Relaxed structures from a DFT study of the aqueous cleavage of the Ge-Ge bond of GeH3-GeH3 (a cluster model of germanium) by water; 3 further explicit waters

They can include metastable forms and fragments. Learned potentials proposed many of the starting structures.

The reactants' complex (2 Ge, 14 H and 4 O atoms, singlet), relaxed in B3LYP-D4 in a continuum of water:
20
pbc="F F F"
Ge 0.604 1.699 -1.162
Ge 1.862 1.866 0.919
O -0.816 -0.682 1.966
O -0.877 -1.854 -1.768
O 0.984 -1.863 0.251
O -2.75 -0.906 0.022
H -0.836 1.226 -0.892
H 0.534 3.075 -1.858
H 1.27 0.704 -2.133
H 2.85 3.049 0.87
H 0.905 2.085 2.11
H 2.669 0.578 1.185
H -1.571 -0.704 1.327
H -0.629 0.259 2.108
H -0.133 -1.858 -1.114
H -0.662 -1.132 -2.378
H 1.732 -1.263 0.105
H 0.421 -1.404 0.923
H -3.401 -1.602 0.198
H -2.157 -1.275 -0.679

The products' complex (2 Ge, 14 H and 4 O atoms, singlet), relaxed in B3LYP-D4 in a continuum of water:
20
pbc="F F F"
Ge 0.055 -0.942 2.587
Ge 1.321 1.948 -0.373
O 0.59 -2.086 -1.113
O -2.242 0.494 -0.303
O -0.893 -1.386 1.094
O -0.866 -0.255 -2.568
H 0.026 -2.159 3.529
H -0.697 0.255 3.184
H 1.487 -0.589 2.159
H 2.43 2.952 -0.004
H 1.928 0.543 -0.506
H 0.248 1.947 0.727
H 1.479 -1.72 -0.988
H 0.133 -1.437 -1.704
H -1.906 1.359 -0.024
H -1.772 -0.157 0.283
H -0.311 -1.706 0.359
H 0.685 2.364 -1.712
H -1.394 0.086 -1.802
H -0.302 0.49 -2.826

An intermediate (2 Ge, 14 H and 4 O atoms, singlet), relaxed in B3LYP-D4 in a continuum of water:
20
pbc="F F F"
Ge 0.332 -2.407 -1.78
Ge -1.684 -0.333 1.52
O 1.599 0.764 -0.369
O 1.434 1.6 2.071
O -0.572 1.665 -1.453
O 0.853 -1.644 -0.185
H 1.663 -2.723 -2.467
H -0.483 -3.659 -1.431
H -0.497 -1.361 -2.542
H -1.09 0.764 2.543
H -2.247 0.792 0.51
H -3.067 -0.469 2.309
H 0.784 1.166 -0.837
H 1.37 -0.253 -0.299
H 0.517 1.35 2.318
H 1.465 2.567 2.16
H -0.767 1.145 -2.25
H -1.245 1.377 -0.8
H 0.057 -1.468 0.395
H 1.58 1.128 0.586

An intermediate (2 Ge, 14 H and 4 O atoms, singlet), relaxed in B3LYP-D4 in a continuum of water:
20
pbc="F F F"
Ge 2.378 0.651 -0.12
Ge -1.01 0.347 2.439
O 1.401 -0.704 0.754
O -0.972 -0.65 -2.47
O -1.213 1.672 -1.025
O 0.358 -2.372 -0.892
H 3.81 0.442 0.372
H 1.721 1.939 0.38
H 2.168 0.365 -1.606
H -2.051 1.22 1.604
H -0.874 1.347 3.66
H -2.074 -0.634 3.084
H 0.987 -1.399 0.115
H 0.573 -0.339 1.385
H -1.868 -0.909 -2.733
H -1.084 0.185 -1.951
H -0.349 2.112 -0.975
H -1.439 1.479 -0.094
H -0.269 -2.96 -0.442
H -0.194 -1.793 -1.486

A reactant or product on its own (1 Ge, 4 H and 1 O atoms, singlet), relaxed in B3LYP-D4 in a continuum of water:
6
pbc="F F F"
O -0.482 -0.169 1.288
Ge -0.008 0.137 -0.451
H 0.224 -0.626 1.773
H 1.264 1.003 -0.46
H -1.227 0.875 -1.015
H 0.228 -1.221 -1.135
